Relaxed structures: F-43m CdTe(100) on Fm-3m MgO(100)

2 cells of CdTe(100) on 5 of MgO(100), with [001] along [01-3]; the film is strained by +1.4% and +1.4% in the plane and −1.9% along its normal. The learned potential PET-MAD placed the film on the substrate, for up to three pairs of terminations. DFT then relaxed up to 6 Å on each side of the interface, with the rest of the substrate held and the rest of the film rigid, and the same atoms of each slab alone.

The strained slab of F-43m CdTe(100) alone (14 Cd and 14 Te atoms), relaxed in r2SCAN+rVV10:
28
Lattice="2.9591 5.9181 0 -5.9181 2.9591 0 0 0 33.6" pbc="T T F"
Te -1.036 3.631 7.15
Cd 1.463 4.459 7.136
Te -1.958 8.255 7.147
Cd -0.016 1.502 8.794
Cd -1.499 5.942 8.795
Te -3.725 5.221 10.413
Te 0.723 6.675 10.411
Cd -2.98 2.988 12.005
Cd 1.459 4.467 12.005
Te -0.761 3.728 13.606
Te -2.24 8.166 13.606
Cd -0.021 1.508 15.207
Cd -1.501 5.947 15.207
Te -3.72 5.207 16.807
Te 0.719 6.687 16.807
Cd -2.98 2.988 18.408
Cd 1.459 4.467 18.408
Te -0.761 3.728 20.008
Te -2.24 8.166 20.008
Cd -0.021 1.508 21.609
Cd -1.501 5.947 21.609
Te -3.73 5.199 23.201
Te 0.731 6.686 23.204
Cd -2.977 2.985 24.814
Cd 1.472 4.464 24.815
Cd -0.01 1.512 26.464
Te -0.85 4.005 26.453
Te -2.144 7.889 26.464

The interface (14 Cd, 45 Mg, 45 O and 14 Te atoms), relaxed in r2SCAN+rVV10:
118
Lattice="2.9591 5.9181 0 -5.9181 2.9591 0 0 0 56" pbc="T T F"
O -1.482 1.479 6.644
O -4.441 4.438 6.644
O -1.482 4.438 6.644
O 1.477 4.438 6.644
O -1.482 7.397 6.644
Mg -2.962 2.959 6.66
Mg -0.003 2.959 6.66
Mg -2.962 5.918 6.66
Mg -0.003 5.918 6.66
Mg 2.956 5.918 6.66
Mg -1.482 1.479 8.749
Mg -4.441 4.439 8.749
Mg -1.482 4.439 8.749
Mg 1.477 4.439 8.749
Mg -1.482 7.397 8.749
O -2.962 2.958 8.768
O -0.003 2.959 8.768
O -2.962 5.918 8.768
O -0.003 5.918 8.768
O 2.956 5.918 8.768
Mg -2.961 2.959 10.843
Mg -0.002 2.959 10.843
Mg -2.961 5.918 10.843
Mg -0.002 5.918 10.843
Mg 2.957 5.918 10.843
O -1.481 1.479 10.861
O -4.44 4.438 10.861
O -1.481 4.438 10.861
O 1.478 4.438 10.861
O -1.481 7.397 10.861
O 0 0 12.943
Mg -1.48 1.48 12.943
O -2.959 2.959 12.943
O 0 2.959 12.943
Mg -4.439 4.439 12.943
Mg -1.48 4.439 12.943
Mg 1.48 4.439 12.943
O -2.959 5.918 12.943
O 0 5.918 12.943
Mg -1.48 7.398 12.943
Mg 0 0 15.036
O -1.48 1.48 15.036
Mg -2.959 2.959 15.036
Mg 0 2.959 15.036
O -4.439 4.439 15.036
O -1.48 4.439 15.036
O 1.48 4.439 15.036
Mg -2.959 5.918 15.036
Mg 0 5.918 15.036
O -1.48 7.398 15.036
O 0 0 17.128
Mg -1.48 1.48 17.128
O -2.959 2.959 17.128
O 0 2.959 17.128
Mg -4.439 4.439 17.128
Mg -1.48 4.439 17.128
Mg 1.48 4.439 17.128
O -2.959 5.918 17.128
O 0 5.918 17.128
Mg -1.48 7.398 17.128
Mg 0.001 0 19.227
O -1.48 1.479 19.229
Mg -2.959 2.959 19.227
Mg 0 2.959 19.227
O -4.439 4.439 19.229
O -1.479 4.438 19.229
O 1.48 4.439 19.229
Mg -2.959 5.918 19.227
Mg 0 5.918 19.227
O -1.479 7.398 19.229
O 0.001 0.001 21.329
Mg -1.48 1.477 21.331
O -2.96 2.96 21.325
O 0 2.959 21.327
Mg -4.439 4.44 21.331
Mg -1.478 4.438 21.331
Mg 1.481 4.441 21.331
O -2.958 5.918 21.325
O -0.001 5.917 21.329
Mg -1.479 7.398 21.331
O -1.482 1.485 23.444
Mg -5.906 2.962 23.424
Mg -2.962 2.96 23.407
Mg 0 2.959 23.413
O 1.482 4.434 23.445
Mg -2.956 5.917 23.407
Mg -0.011 5.916 23.422
O -4.435 4.443 23.454
O -1.482 4.435 23.456
O -1.479 7.397 23.452
Te 1.514 5.911 26.371
Cd -1.905 1.654 28.429
Cd 2.083 4.286 28.432
Te 0.083 2.967 29.947
Te -1.396 7.41 29.887
Cd -5.077 3.69 31.527
Cd -0.692 5.201 31.524
Te -2.884 4.446 33.12
Te 1.555 5.925 33.12
Cd -2.144 2.226 34.72
Cd -3.623 6.665 34.72
Te 0.075 2.966 36.321
Te -1.404 7.405 36.321
Cd -5.103 3.706 37.921
Cd -0.664 5.186 37.921
Te -2.884 4.446 39.522
Te 1.555 5.925 39.522
Cd -2.144 2.226 41.122
Cd -3.623 6.665 41.122
Te 0.075 2.966 42.723
Te -1.404 7.405 42.723
Cd -5.085 3.686 44.317
Cd -0.662 5.21 44.312
Te -2.875 4.454 45.932
Te 1.558 5.934 45.931
Cd -1.556 2.432 47.409
Cd 1.719 3.524 47.403
Te 0.1 2.934 49.466

The strained slab of F-43m CdTe(100) alone (14 Cd and 14 Te atoms), relaxed in r2SCAN+rVV10:
28
Lattice="2.9591 5.9181 0 -5.9181 2.9591 0 0 0 38.4" pbc="T T F"
Te 1.463 5.889 7.654
Cd -1.901 1.652 9.694
Cd 2.15 4.302 9.694
Te 0.11 2.965 11.188
Te -1.373 7.413 11.189
Cd -5.08 3.707 12.805
Cd -0.681 5.172 12.796
Te -2.879 4.441 14.394
Te 1.56 5.921 14.394
Cd -2.139 2.222 15.995
Cd -3.619 6.661 15.995
Te 0.08 2.962 17.595
Te -1.4 7.401 17.595
Cd -5.098 3.702 19.196
Cd -0.66 5.181 19.196
Te -2.879 4.441 20.796
Te 1.56 5.921 20.796
Cd -2.139 2.222 22.397
Cd -3.619 6.661 22.397
Te 0.08 2.962 23.997
Te -1.4 7.401 23.997
Cd -5.081 3.681 25.591
Cd -0.658 5.206 25.587
Te -2.871 4.45 27.206
Te 1.563 5.93 27.206
Cd -1.551 2.428 28.684
Cd 1.723 3.52 28.677
Te 0.105 2.93 30.741
